Relaxed structures: P63/mmc Zr3Al3C5(0001) on F-43m AlSb(111)A

7 cells of Zr3Al3C5(0001) on 4 of AlSb(111)A, with [41-50] along [10-1]; the film is strained by −1.5% and −1.5% in the plane and +0.9% along its normal. The learned potential PET-MAD placed the film on the substrate, for up to three pairs of terminations. DFT then relaxed up to 6 Å on each side of the interface, with the rest of the substrate held and the rest of the film rigid, and the same atoms of each slab alone.

The interface (49 Al, 35 C, 28 Sb and 21 Zr atoms), relaxed in r2SCAN+rVV10:
133
Lattice="8.7189 0 0 -4.3594 7.5508 0 0 0 50.4" pbc="T T F"
Al 0.002 5.039 6.58
Sb 4.36 2.517 7.316
Sb 0.002 2.628 7.691
Sb -2.088 6.24 7.693
Sb 2.092 6.245 7.69
Al 0.003 0.008 8.248
Al 4.361 0.185 8.571
Al 2.34 3.688 8.566
Al 6.38 3.685 8.566
Sb 0.001 0 11.023
Sb 4.36 0.008 11.22
Sb 2.188 3.77 11.216
Sb 6.532 3.77 11.216
Al 2.18 1.258 12.042
Al 6.539 1.258 12.042
Al 0 5.034 12.042
Al 4.359 5.034 12.042
Sb 2.18 1.258 14.712
Sb 6.539 1.258 14.712
Sb 0 5.034 14.712
Sb 4.359 5.034 14.712
Al 0 2.517 15.602
Al 4.359 2.517 15.602
Al -2.18 6.292 15.602
Al 2.18 6.292 15.602
Sb 0 2.517 18.272
Sb 4.359 2.517 18.272
Sb -2.18 6.292 18.272
Sb 2.18 6.292 18.272
Al 0 0 19.161
Al 4.359 0 19.161
Al -2.18 3.775 19.161
Al 2.18 3.775 19.161
Sb 0 0 21.831
Sb 4.359 0 21.831
Sb -2.18 3.775 21.831
Sb 2.18 3.775 21.831
Al 2.18 1.258 22.721
Al 6.539 1.258 22.721
Al 0 5.034 22.721
Al 4.359 5.034 22.721
Sb 4.417 5.054 25.33
Sb 6.507 1.209 25.405
Sb 2.207 1.313 25.377
Sb -0.024 4.989 25.443
Al 2.218 6.209 26.224
Al -0.029 2.433 26.3
Al 4.382 2.587 26.275
Al -2.186 6.36 26.255
Sb 2.471 6.312 28.857
Sb -2.297 6.731 28.889
Sb -0.08 2.164 28.993
Sb 4.378 2.805 28.959
Al 4.552 0.111 29.237
Al -1.865 4.142 29.359
Al 1.783 3.943 29.786
Al -0.302 4.523 31.644
Al 3.064 5.694 31.633
Al 4.866 0.195 31.719
Al -0.696 1.29 31.684
Al 2.468 2.247 31.735
Al 5.535 3.451 31.72
Al -2.57 6.648 31.683
C 1.741 4.142 31.919
C 1.164 0.898 32.426
C 4.875 5.24 32.425
C 4.279 2.017 32.517
C -0.744 6.297 32.536
C 2.411 7.413 32.456
C -1.348 3.029 32.558
Zr 3.027 0.54 34.022
Zr 6.142 1.632 33.987
Zr 0.499 2.686 33.987
Zr 3.693 3.779 34.014
Zr -1.946 4.869 34.034
Zr 1.131 5.985 33.981
Zr 4.274 7.016 34.001
C 4.903 0.169 35.274
C -0.695 1.276 35.281
C 2.4 2.363 35.268
C 5.493 3.428 35.29
C -0.084 4.501 35.27
C 3.022 5.583 35.256
C -2.591 6.663 35.3
Zr 1.156 0.909 36.672
Zr 4.268 1.987 36.683
Zr -1.335 3.061 36.679
Zr 1.776 4.146 36.657
Zr 4.891 5.227 36.68
Zr -0.714 6.296 36.686
Zr 2.402 7.382 36.672
C 3.026 0.545 38.072
C 6.14 1.623 38.072
C 0.535 2.702 38.072
C 3.649 3.781 38.072
C -1.956 4.859 38.072
C 1.158 5.938 38.072
C 4.271 7.017 38.072
Zr 4.894 0.185 39.341
Zr -0.711 1.264 39.341
Zr 2.403 2.343 39.341
Zr 5.517 3.421 39.341
Zr -0.088 4.5 39.341
Zr 3.026 5.579 39.341
Zr -2.579 6.657 39.341
C 1.156 0.905 40.773
C 4.27 1.984 40.773
C -1.335 3.062 40.773
C 1.779 4.141 40.773
C 4.893 5.22 40.773
C -0.712 6.299 40.773
C 2.402 7.377 40.773
Al 3.024 0.546 41.664
Al 6.138 1.625 41.664
Al 0.533 2.704 41.664
Al 3.647 3.782 41.664
Al -1.958 4.861 41.664
Al 1.156 5.94 41.664
Al 4.27 7.018 41.664
C 3.026 0.541 43.63
C 6.14 1.619 43.63
C 0.535 2.698 43.63
C 3.649 3.777 43.63
C -1.956 4.856 43.63
C 1.158 5.934 43.63
C 4.272 7.013 43.63
Al 1.157 0.901 43.855
Al 4.271 1.98 43.855
Al -1.334 3.058 43.855
Al 1.78 4.137 43.855
Al 4.894 5.216 43.855
Al -0.711 6.294 43.855
Al 2.403 7.373 43.855

The strained slab of P63/mmc Zr3Al3C5(0001) alone (21 Al, 35 C and 21 Zr atoms), relaxed in r2SCAN+rVV10:
77
Lattice="8.7189 0 0 -4.3594 7.5508 0 0 0 25.6" pbc="T T F"
Al 4.907 0.199 6.75
Al -0.698 1.278 6.75
Al 2.417 2.356 6.75
Al 5.53 3.435 6.75
Al -0.075 4.514 6.75
Al 3.039 5.592 6.75
Al -2.566 6.671 6.75
C 1.169 0.917 7.324
C 4.283 1.996 7.324
C -1.322 3.075 7.324
C 1.792 4.153 7.324
C 4.906 5.232 7.324
C -0.699 6.311 7.324
C 2.415 7.39 7.324
Zr 3.044 0.561 9.015
Zr 6.158 1.64 9.015
Zr 0.553 2.718 9.014
Zr 3.667 3.797 9.015
Zr -1.938 4.876 9.014
Zr 1.176 5.955 9.015
Zr 4.29 7.033 9.015
C 4.91 0.202 10.254
C -0.695 1.28 10.254
C 2.419 2.359 10.254
C 5.532 3.438 10.254
C -0.072 4.516 10.254
C 3.041 5.595 10.254
C -2.564 6.674 10.254
Zr 1.171 0.921 11.657
Zr 4.285 2 11.657
Zr -1.32 3.079 11.657
Zr 1.794 4.158 11.657
Zr 4.908 5.236 11.657
Zr -0.697 6.315 11.657
Zr 2.417 7.394 11.657
C 3.045 0.553 13.053
C 6.159 1.632 13.053
C 0.554 2.711 13.053
C 3.668 3.789 13.053
C -1.937 4.868 13.053
C 1.177 5.947 13.053
C 4.29 7.025 13.053
Zr 4.913 0.194 14.321
Zr -0.692 1.273 14.321
Zr 2.422 2.351 14.321
Zr 5.536 3.43 14.321
Zr -0.069 4.509 14.321
Zr 3.045 5.587 14.321
Zr -2.56 6.666 14.321
C 1.175 0.914 15.753
C 4.289 1.992 15.753
C -1.316 3.071 15.753
C 1.798 4.15 15.753
C 4.912 5.228 15.753
C -0.693 6.307 15.753
C 2.421 7.386 15.753
Al 3.043 0.555 16.645
Al 6.157 1.633 16.645
Al 0.552 2.712 16.645
Al 3.666 3.791 16.645
Al -1.939 4.869 16.645
Al 1.175 5.948 16.645
Al 4.288 7.027 16.645
C 3.045 0.549 18.61
C 6.159 1.628 18.61
C 0.554 2.707 18.61
C 3.668 3.785 18.61
C -1.937 4.864 18.61
C 1.177 5.943 18.61
C 4.291 7.021 18.61
Al 1.176 0.909 18.836
Al 4.29 1.988 18.836
Al -1.315 3.067 18.836
Al 1.799 4.146 18.836
Al 4.913 5.224 18.836
Al -0.692 6.303 18.836
Al 2.422 7.382 18.836

The interface (49 Al, 35 C, 28 Sb and 21 Zr atoms), relaxed in r2SCAN+rVV10:
133
Lattice="8.7189 0 0 -4.3594 7.5508 0 0 0 51.2" pbc="T T F"
Sb 4.359 2.458 6.715
Sb -2.126 6.327 6.72
Sb 2.126 6.329 6.722
Al 4.357 0.007 7.883
Al 2.756 4.11 7.954
Al 5.966 4.109 7.956
Al 4.362 6.901 7.956
Sb 0.003 0.021 10.545
Sb -2.167 3.775 10.546
Sb 2.175 3.778 10.545
Sb 4.361 0.006 10.562
Al 2.193 1.262 11.432
Al 6.529 1.259 11.432
Al 4.364 5.043 11.442
Al 0.002 5.053 11.431
Sb 2.18 1.258 14.111
Sb 6.539 1.258 14.111
Sb 0 5.034 14.111
Sb 4.359 5.034 14.111
Al 0 2.517 15.001
Al 4.359 2.517 15.001
Al -2.18 6.292 15.001
Al 2.18 6.292 15.001
Sb 0 2.517 17.671
Sb 4.359 2.517 17.671
Sb -2.18 6.292 17.671
Sb 2.18 6.292 17.671
Al 0 0 18.56
Al 4.359 0 18.56
Al -2.18 3.775 18.56
Al 2.18 3.775 18.56
Sb 0 0 21.23
Sb 4.359 0 21.23
Sb -2.18 3.775 21.23
Sb 2.18 3.775 21.23
Al 2.18 1.258 22.12
Al 6.539 1.258 22.12
Al 0 5.034 22.12
Al 4.359 5.034 22.12
Sb 2.18 1.258 24.789
Sb 6.539 1.258 24.789
Sb 0 5.034 24.789
Sb 4.359 5.034 24.789
Al -0.031 2.507 25.623
Al 4.381 2.498 25.621
Al 2.183 6.323 25.617
Al -2.181 6.293 25.856
Al 2.188 3.783 28.063
Sb 2.273 6.446 28.247
Sb 4.446 2.348 28.251
Sb -0.177 2.547 28.252
Sb -2.199 6.294 28.719
Al -0.021 0.184 29.574
Al 6.389 3.69 29.585
Al 0.139 7.46 29.577
Sb 2.176 3.785 30.667
Al -0.306 0.851 32.217
Al 5.946 3.108 32.217
Al 0.87 7.388 32.218
Al 2.824 1.944 32.395
Al 0.252 4.135 32.395
Al 3.442 5.271 32.394
Al -2.189 6.298 32.408
C 1.564 0.528 33.099
C 4.678 1.652 33.114
C -0.927 2.675 33.112
C 5.289 4.885 33.101
C -0.343 5.932 33.097
C 2.759 7.021 33.116
C 2.175 3.777 33.327
Zr 6.53 1.267 34.557
Zr 0.92 2.343 34.638
Zr 4.043 3.424 34.636
Zr 1.547 5.583 34.638
Zr 3.437 0.187 34.654
Zr -1.577 4.487 34.656
Zr 4.652 6.678 34.657
C -0.325 0.889 35.938
C 5.923 3.067 35.939
C 0.285 4.136 35.949
C -2.187 6.301 35.946
C 0.919 7.385 35.935
C 2.802 1.975 35.951
C 3.422 5.236 35.954
Zr 1.553 0.549 37.324
Zr 4.667 1.628 37.319
Zr -0.947 2.699 37.319
Zr 2.168 3.78 37.327
Zr 5.275 4.86 37.324
Zr -0.319 5.934 37.326
Zr 2.792 7.02 37.32
C 3.417 0.183 38.728
C 6.531 1.261 38.728
C 0.926 2.34 38.728
C 4.04 3.419 38.728
C -1.565 4.497 38.728
C 1.548 5.576 38.728
C 4.662 6.655 38.728
Zr -0.32 0.902 39.997
Zr 2.794 1.981 39.997
Zr 5.908 3.059 39.997
Zr 0.303 4.138 39.997
Zr 3.417 5.217 39.997
Zr -2.188 6.295 39.997
Zr 0.925 7.374 39.997
C 1.547 0.543 41.429
C 4.661 1.622 41.429
C -0.944 2.7 41.429
C 2.17 3.779 41.429
C 5.284 4.858 41.429
C -0.321 5.936 41.429
C 2.793 7.015 41.429
Al 3.415 0.184 42.32
Al 6.529 1.263 42.32
Al 0.924 2.341 42.32
Al 4.038 3.42 42.32
Al -1.567 4.499 42.32
Al 1.546 5.577 42.32
Al 4.66 6.656 42.32
C 3.417 0.179 44.286
C 6.531 1.257 44.286
C 0.926 2.336 44.286
C 4.04 3.415 44.286
C -1.565 4.493 44.286
C 1.549 5.572 44.286
C 4.663 6.651 44.286
Al 1.548 0.539 44.512
Al 4.662 1.617 44.512
Al -0.943 2.696 44.512
Al 2.171 3.775 44.512
Al 5.285 4.854 44.512
Al -0.32 5.932 44.512
Al 2.793 7.011 44.512

The interface (49 Al, 35 C, 28 Sb and 21 Zr atoms), relaxed in r2SCAN+rVV10:
133
Lattice="8.7189 0 0 -4.3594 7.5508 0 0 0 50.4" pbc="T T F"
Al 0.002 5.039 6.555
Sb 4.36 2.517 7.29
Sb 0.002 2.628 7.665
Sb -2.088 6.24 7.668
Sb 2.092 6.245 7.664
Al 0.003 0.008 8.223
Al 4.361 0.185 8.546
Al 2.34 3.688 8.541
Al 6.38 3.685 8.541
Sb 0.001 0 10.997
Sb 4.36 0.008 11.194
Sb 2.188 3.77 11.191
Sb 6.532 3.77 11.19
Al 2.18 1.258 12.017
Al 6.539 1.258 12.017
Al 0 5.034 12.017
Al 4.359 5.034 12.017
Sb 2.18 1.258 14.687
Sb 6.539 1.258 14.687
Sb 0 5.034 14.687
Sb 4.359 5.034 14.687
Al 0 2.517 15.576
Al 4.359 2.517 15.576
Al -2.18 6.292 15.576
Al 2.18 6.292 15.576
Sb 0 2.517 18.246
Sb 4.359 2.517 18.246
Sb -2.18 6.292 18.246
Sb 2.18 6.292 18.246
Al 0 0 19.136
Al 4.359 0 19.136
Al -2.18 3.775 19.136
Al 2.18 3.775 19.136
Sb 0 0 21.806
Sb 4.359 0 21.806
Sb -2.18 3.775 21.806
Sb 2.18 3.775 21.806
Al 2.18 1.258 22.695
Al 6.539 1.258 22.695
Al 0 5.034 22.695
Al 4.359 5.034 22.695
Sb 0 5.043 25.335
Sb 2.24 1.203 25.358
Sb 6.547 1.341 25.355
Sb 4.307 5.01 25.36
Al 0.087 2.518 26.181
Al -2.203 6.219 26.24
Al 2.151 6.363 26.178
Al 4.353 2.519 26.376
Sb 0.282 2.363 28.816
Sb 2.114 6.614 28.816
Sb -2.581 6.172 28.863
Sb 4.355 2.512 29.122
Al -1.796 3.657 29.769
Al 2.164 4.169 29.805
Al -0.366 7.265 29.779
Al -4.349 7.543 31.736
Al 0.554 3.126 31.765
C -1.33 3.624 31.84
C 1.896 4.573 31.841
Al -1.916 5.501 31.77
Al 1.375 6.457 31.753
C -0.545 6.89 31.84
Al 3.085 1.178 31.918
Al 6.165 2.071 31.899
Al 3.853 4.288 31.95
C 6.899 0.35 32.084
C 1.229 1.399 32.094
C 4.972 5.784 32.105
C 4.369 2.509 32.211
Al -1.278 3.611 33.948
Al 6.888 0.335 34.021
Al 1.226 1.414 34.027
Al 1.874 4.623 33.953
Al 4.996 5.782 34.035
Al -0.573 6.847 33.95
Al 4.373 2.503 34.102
C 0.604 3.24 34.792
C -1.834 5.405 34.795
C 1.259 6.439 34.794
C 3.122 1.054 34.868
C 6.257 2.16 34.867
C 3.73 4.318 34.86
C -4.35 7.546 34.923
Zr 5.001 0.697 36.32
Zr -0.613 1.782 36.312
Zr 2.502 2.857 36.319
Zr 5.622 3.942 36.319
Zr 0.015 5.016 36.298
Zr 3.13 6.093 36.315
Zr -2.472 7.176 36.315
C 6.865 0.348 37.617
C 1.26 1.426 37.617
C 4.373 2.505 37.617
C -1.232 3.584 37.617
C 1.882 4.662 37.617
C 4.996 5.741 37.617
C -0.609 6.82 37.617
Zr 3.128 1.066 39.013
Zr 6.242 2.145 39.013
Zr 0.637 3.224 39.013
Zr 3.751 4.302 39.013
Zr -1.854 5.381 39.013
Zr 1.26 6.46 39.013
Zr -4.345 7.538 39.013
C 4.996 0.705 40.42
C -0.609 1.783 40.42
C 2.505 2.862 40.42
C 5.619 3.941 40.42
C 0.014 5.019 40.42
C 3.128 6.098 40.42
C -2.477 7.177 40.42
Zr 6.864 0.347 41.65
Zr 1.259 1.425 41.65
Zr 4.373 2.504 41.65
Zr -1.232 3.583 41.65
Zr 1.882 4.662 41.65
Zr 4.995 5.74 41.65
Zr -0.61 6.819 41.65
C 3.131 1.065 43.427
C 6.245 2.144 43.427
C 0.64 3.222 43.427
C 3.753 4.301 43.427
C -1.852 5.38 43.427
C 1.262 6.458 43.427
C -4.343 7.537 43.427
Al 4.998 0.707 43.895
Al -0.607 1.786 43.895
Al 2.507 2.865 43.895
Al 5.62 3.943 43.895
Al 0.015 5.022 43.895
Al 3.129 6.101 43.895
Al -2.476 7.179 43.895

The strained slab of P63/mmc Zr3Al3C5(0001) alone (21 Al, 35 C and 21 Zr atoms), relaxed in r2SCAN+rVV10:
77
Lattice="8.7189 0 0 -4.3594 7.5508 0 0 0 25.6" pbc="T T F"
Al 3.106 1.067 6.754
Al 6.22 2.145 6.754
Al 0.615 3.224 6.754
Al 3.728 4.302 6.754
Al -1.877 5.381 6.754
Al 1.237 6.46 6.754
Al 4.351 7.538 6.754
C 6.851 0.351 6.973
C 1.246 1.43 6.973
C 4.36 2.509 6.973
C -1.245 3.588 6.973
C 1.869 4.666 6.973
C 4.983 5.745 6.972
C -0.622 6.824 6.972
Al 6.855 0.353 8.941
Al 1.25 1.432 8.941
Al 4.364 2.51 8.941
Al -1.241 3.589 8.941
Al 1.873 4.668 8.941
Al 4.987 5.747 8.941
Al -0.618 6.825 8.941
C 3.117 1.075 9.83
C 6.231 2.153 9.83
C 0.626 3.232 9.83
C 3.74 4.311 9.83
C -1.865 5.389 9.83
C 1.249 6.468 9.83
C -4.356 7.547 9.83
Zr 4.995 0.704 11.26
Zr -0.61 1.782 11.26
Zr 2.503 2.861 11.26
Zr 5.617 3.94 11.26
Zr 0.012 5.018 11.26
Zr 3.126 6.097 11.26
Zr -2.479 7.176 11.26
C 6.859 0.35 12.582
C 1.255 1.429 12.582
C 4.368 2.507 12.582
C -1.237 3.586 12.582
C 1.877 4.665 12.582
C 4.991 5.743 12.582
C -0.614 6.822 12.582
Zr 3.123 1.069 13.978
Zr 6.237 2.147 13.978
Zr 0.632 3.226 13.978
Zr 3.746 4.304 13.978
Zr -1.859 5.383 13.978
Zr 1.255 6.462 13.978
Zr -4.35 7.541 13.978
C 4.991 0.707 15.385
C -0.614 1.785 15.385
C 2.5 2.864 15.385
C 5.614 3.943 15.385
C 0.009 5.021 15.385
C 3.123 6.1 15.385
C -2.482 7.179 15.385
Zr 6.859 0.349 16.615
Zr 1.254 1.427 16.615
Zr 4.368 2.506 16.615
Zr -1.237 3.585 16.615
Zr 1.877 4.664 16.615
Zr 4.99 5.742 16.615
Zr -0.615 6.821 16.615
C 3.126 1.067 18.392
C 6.239 2.146 18.392
C 0.634 3.224 18.392
C 3.748 4.303 18.392
C -1.857 5.382 18.392
C 1.257 6.461 18.392
C -4.348 7.539 18.392
Al 4.993 0.709 18.86
Al -0.612 1.788 18.86
Al 2.502 2.867 18.86
Al 5.615 3.945 18.86
Al 0.01 5.024 18.86
Al 3.124 6.103 18.86
Al -2.481 7.181 18.86
